Relaxed structures: P42/mnm MoO2(100) on Fm-3m SrO(100)

2 cells of MoO2(100) on 2 of SrO(100), with [001] along [001]; the film is strained by +4.8% and −4.9% in the plane and −0.5% along its normal. The learned potential PET-MAD placed the film on the substrate, for up to three pairs of terminations. DFT then relaxed up to 6 Å on each side of the interface, with the rest of the substrate held and the rest of the film rigid, and the same atoms of each slab alone.

The interface (10 Mo, 34 O and 14 Sr atoms), relaxed in r2SCAN+rVV10:
58
Lattice="3.6408 3.6408 0 -3.6408 3.6408 0 0 0 44.8" pbc="T T F"
Sr 0 0 7.191
Sr 0 3.641 7.191
O -1.822 5.457 7.261
O 1.819 5.457 7.261
O -0.001 0.001 9.742
Sr -1.82 1.822 9.741
Sr 1.821 1.822 9.741
O -0.001 3.642 9.742
Sr 0 0 12.322
O -1.82 1.82 12.322
O 1.82 1.82 12.322
Sr 0 3.641 12.322
O 0 0 14.896
Sr -1.82 1.82 14.896
Sr 1.82 1.82 14.896
O 0 3.641 14.896
Sr 0 0 17.471
O -1.82 1.82 17.471
O 1.82 1.82 17.471
Sr 0 3.641 17.471
Sr 1.818 1.826 20.035
O 0.002 0.002 20.051
Sr -1.82 1.823 20.071
O -0.004 3.648 20.082
O 1.806 1.842 22.443
O -1.814 1.822 22.561
Sr -0.009 3.654 22.613
Sr -3.636 3.643 22.754
O -2.539 4.348 25.188
O -0.68 6.207 25.186
Mo -3.356 3.382 26.644
Mo -1.514 5.184 26.585
O -1.568 3.426 27.446
O 0.245 5.233 27.444
O 1.078 2.587 27.676
O -0.777 0.807 27.75
Mo -0.514 2.485 28.953
Mo 1.185 4.181 28.952
O -2.26 2.285 29.957
O -0.486 4.157 30.006
O 0.456 1.406 30.21
O 2.264 3.212 30.209
Mo -3.318 3.348 31.321
Mo -1.498 5.168 31.321
O -1.638 3.484 32.452
O 0.183 5.305 32.452
O -0.725 0.751 32.647
O 1.095 2.571 32.647
Mo -0.599 2.447 33.689
Mo 1.221 4.268 33.689
O -2.255 2.281 34.92
O -0.434 4.101 34.92
O 0.415 1.435 35.162
O 2.236 3.256 35.162
Mo -3.289 3.322 36.048
Mo -1.469 5.142 36.048
O -2.299 4.149 37.444
O -0.478 5.969 37.444

The strained slab of P42/mnm MoO2(100) alone (10 Mo and 20 O atoms), relaxed in r2SCAN+rVV10:
30
Lattice="3.6408 3.6408 0 -3.6408 3.6408 0 0 0 25.6" pbc="T T F"
O -2.522 4.419 6.702
O -0.729 6.212 6.701
Mo -3.334 3.382 8.075
Mo -1.534 5.225 8.123
O -1.559 3.422 8.91
O 0.269 5.248 8.909
O -0.726 0.775 9.19
O 1.052 2.637 9.254
Mo -0.644 2.389 10.436
Mo 1.302 4.333 10.437
O -0.447 4.136 11.438
O -2.315 2.364 11.492
O 0.431 1.424 11.699
O 2.266 3.259 11.699
Mo -3.327 3.377 12.807
Mo -1.507 5.197 12.807
O -1.647 3.514 13.938
O 0.174 5.334 13.938
O -0.734 0.78 14.134
O 1.086 2.6 14.134
Mo -0.609 2.476 15.175
Mo 1.212 4.297 15.175
O -2.264 2.31 16.407
O -0.443 4.131 16.407
O 0.406 1.464 16.648
O 2.227 3.285 16.648
Mo -3.298 3.351 17.534
Mo -1.478 5.172 17.534
O -2.308 4.178 18.93
O -0.487 5.998 18.93
